Relaxed point defects in HfTi4N4 (C2/c)

Each is one defect in a periodic cell, named by the atoms that it adds and removes. Nearby atoms may have rearranged, and its site needn't be the most stable one. Unless it was free, the lattice is the bulk crystal's, which may come from another functional.

Cu in place of one Hf atom (CuHf7N32Ti32), relaxed in r2SCAN:
72
Lattice="1.6118 0 9.9212 -4.5 7.5585 4.9599 -4.5 -7.5585 4.9599" pbc="T T T"
N -1.377 2.188 3.718
Cu -3.037 -3.59 4.861
Ti -0.393 0.769 4.918
Ti -3.153 2.225 4.919
Ti -3.3 -0.805 4.988
Ti -3.191 5.335 5.007
N -4.966 -3.792 6.212
N -2.312 -2.141 6.23
N -4.953 -0.747 6.198
N 0.328 -0.749 6.183
N -4.967 2.201 6.209
N -2.295 3.777 6.198
N -4.966 5.368 6.207
Ti -4.086 -2.276 7.334
Hf -1.486 -3.789 7.386
Ti -6.626 -0.779 7.399
Ti -1.308 -0.746 7.422
Hf -4.072 3.78 7.43
Ti -3.969 6.785 7.401
Ti -4.096 -5.306 7.459
Ti -4.221 0.777 7.489
Ti -1.429 2.225 7.499
Ti -6.768 2.266 7.55
N -3.231 -3.783 8.669
N -5.878 -2.202 8.679
N -0.593 -2.206 8.677
N -5.898 0.745 8.69
N -0.556 0.749 8.702
N -3.239 2.192 8.689
N -5.864 3.773 8.665
N -3.227 5.353 8.681
Ti -2.353 -5.328 9.862
Hf -5.011 -3.78 9.921
Ti -7.553 0.821 9.901
Ti -2.247 0.775 9.879
Ti -5.066 2.27 9.863
Hf -2.365 3.777 9.924
Ti -2.379 -2.233 9.982
Ti -5.147 -0.768 9.958
Ti 0.164 -0.768 9.966
Ti -5.059 5.322 9.969
N -4.138 -5.353 11.168
N -1.502 -3.776 11.177
N -4.143 -2.203 11.173
N -6.807 -0.736 11.159
N -1.498 -0.739 11.17
N -6.795 2.158 11.193
N -1.504 2.203 11.167
N -4.168 3.782 11.154
Ti -5.923 -2.244 12.343
Ti -3.186 -0.74 12.329
Ti -3.3 5.33 12.349
Ti -3.419 -6.814 12.422
Ti -0.63 -2.241 12.372
Ti -0.761 0.774 12.445
Hf -0.658 3.776 12.417
Hf -3.247 -3.783 12.459
Ti -6.045 0.737 12.474
Ti -3.31 2.243 12.465
N -2.43 -5.415 13.635
N -2.461 -2.156 13.622
N -7.733 0.74 13.633
N -2.426 0.737 13.648
N -5.09 2.202 13.634
N -5.062 -3.786 13.653
N -2.439 3.776 13.65
Ti -4.153 -5.311 14.838
Ti -4.089 0.769 14.849
Ti -6.978 -0.776 14.927
Hf -4.222 3.778 14.885
Ti -4.168 -2.283 14.95
N -5.993 -2.195 16.118

Cu in place of one Ti atom (CuHf8N32Ti31), relaxed in r2SCAN:
72
Lattice="1.6118 0 9.9212 -4.5 7.5585 4.9599 -4.5 -7.5585 4.9599" pbc="T T T"
Hf -2.255 3.787 2.51
N -1.383 2.182 3.733
Cu -3.586 5.943 4.563
Ti -0.382 0.762 4.929
Ti -3.153 2.257 4.917
Hf -3.16 -3.78 4.965
Ti -3.282 -0.77 5.005
N -4.951 -3.775 6.214
N -2.286 -2.192 6.2
N 0.359 -0.75 6.205
N -4.939 -0.739 6.203
N -4.945 2.199 6.2
N -5.003 5.373 6.246
N -2.261 3.675 6.256
Ti -4.054 -2.234 7.377
Ti -6.595 -0.78 7.404
Ti -1.311 -0.776 7.409
Hf -4.059 3.799 7.4
Ti -3.963 6.779 7.378
Ti -4.105 -5.315 7.504
Ti -4.202 0.776 7.486
Ti -6.738 2.244 7.498
Ti -1.427 2.201 7.524
N -5.803 -2.205 8.64
N -3.23 -3.784 8.694
N -0.575 -2.204 8.691
N -5.87 0.733 8.684
N -0.558 0.719 8.708
N -3.218 2.187 8.674
N -5.866 3.779 8.675
N -3.221 5.353 8.671
Ti -2.353 -5.326 9.884
Hf -5.051 -3.772 9.939
Ti -7.508 0.804 9.915
Ti -2.252 0.76 9.893
Ti -4.989 2.241 9.869
Hf -2.356 3.771 9.916
Ti -2.376 -2.246 9.985
Ti -5.166 -0.794 9.973
Ti 0.126 -0.777 9.994
Ti -5.024 5.321 9.96
N -4.146 -5.373 11.173
N -1.495 -3.777 11.17
N -4.163 -2.204 11.17
N -6.785 -0.74 11.18
N -1.521 -0.745 11.182
N -6.791 2.214 11.18
N -1.5 2.199 11.173
N -4.152 3.771 11.152
Ti -5.955 -2.247 12.325
Ti -3.285 5.286 12.325
Hf -3.293 -3.797 12.409
Ti -0.671 -2.24 12.372
Ti -3.184 -0.78 12.365
Ti -3.31 2.192 12.43
Hf -5.935 3.78 12.412
Ti -3.384 -6.812 12.469
Ti -6.05 0.791 12.474
Ti -0.758 0.769 12.456
N -7.726 0.736 13.644
N -2.438 3.704 13.615
N -2.411 -5.376 13.652
N -5.066 -3.801 13.653
N -2.434 -2.208 13.653
N -2.42 0.736 13.652
N -5.062 2.196 13.653
Ti -4.083 0.773 14.85
Ti -4.185 -5.342 14.861
Ti -4.212 -2.247 14.944
Ti -6.978 -0.779 14.919
Hf -4.178 3.788 14.88
N -5.993 -2.194 16.126

Cu in place of one N atom (CuHf8N31Ti32), relaxed in r2SCAN:
72
Lattice="1.6118 0 9.9212 -4.5 7.5585 4.9599 -4.5 -7.5585 4.9599" pbc="T T T"
N -1.356 2.197 3.689
Ti -3.073 2.297 4.821
Ti -0.391 0.786 4.925
Hf -3.175 -3.742 4.97
Ti -3.32 -0.716 5.016
Ti -3.192 5.321 5.013
N -4.958 -3.763 6.201
N -2.306 -2.158 6.202
N -4.958 -0.736 6.201
N 0.348 -0.721 6.202
Cu -4.958 1.826 6.201
N -2.309 3.776 6.201
N -4.958 5.366 6.201
Hf -1.443 -3.768 7.423
Hf -6.741 -3.742 7.433
Ti -4.087 -2.245 7.387
Ti -1.317 -0.752 7.401
Ti -6.596 -0.716 7.387
Ti -3.993 6.794 7.404
Ti -4.107 -5.31 7.492
Ti -1.464 2.235 7.507
Hf -4.073 3.816 7.483
Ti -6.844 2.297 7.581
Ti -4.067 0.573 7.829
N -3.228 -3.772 8.677
N -5.892 -2.187 8.69
N -0.589 -2.187 8.676
N -5.897 0.744 8.741
N -0.561 0.746 8.697
N -3.212 2.2 8.74
N -5.885 3.794 8.702
N -3.216 5.372 8.688
Ti -2.341 -5.323 9.857
Hf -5.01 -3.771 9.922
Ti -7.574 0.772 9.899
Ti -2.202 0.784 9.927
Ti -5.01 2.246 9.895
Hf -2.362 3.79 9.941
Ti -2.362 -2.242 9.971
Ti -5.156 -0.788 9.994
Ti 0.188 -0.765 9.96
Ti -5.044 5.348 9.964
N -4.152 -5.346 11.162
N -1.496 -3.783 11.163
N -4.152 -2.179 11.162
N -6.828 -0.741 11.17
N -1.477 -0.741 11.153
N -6.829 2.225 11.157
N -1.476 2.225 11.167
N -4.152 3.815 11.162
Ti -3.149 -0.788 12.33
Ti -3.414 -6.773 12.438
Hf -3.295 -3.771 12.402
Ti -5.943 -2.242 12.352
Ti -0.613 -2.237 12.351
Ti -6.103 0.784 12.397
Ti -0.731 0.772 12.425
Ti -3.295 2.246 12.428
Ti -3.261 5.348 12.36
N -5.077 -3.772 13.647
N -2.413 -2.187 13.634
N -7.744 0.746 13.627
N -2.408 0.744 13.582
N -5.092 2.2 13.584
N -2.42 3.794 13.622
N -2.449 -5.361 13.675
Ti -4.237 0.573 14.494
Ti -4.198 -5.31 14.831
Hf -4.232 3.816 14.84
Ti -4.218 -2.245 14.937
Ti -6.987 -0.752 14.923
N -5.999 -2.158 16.122
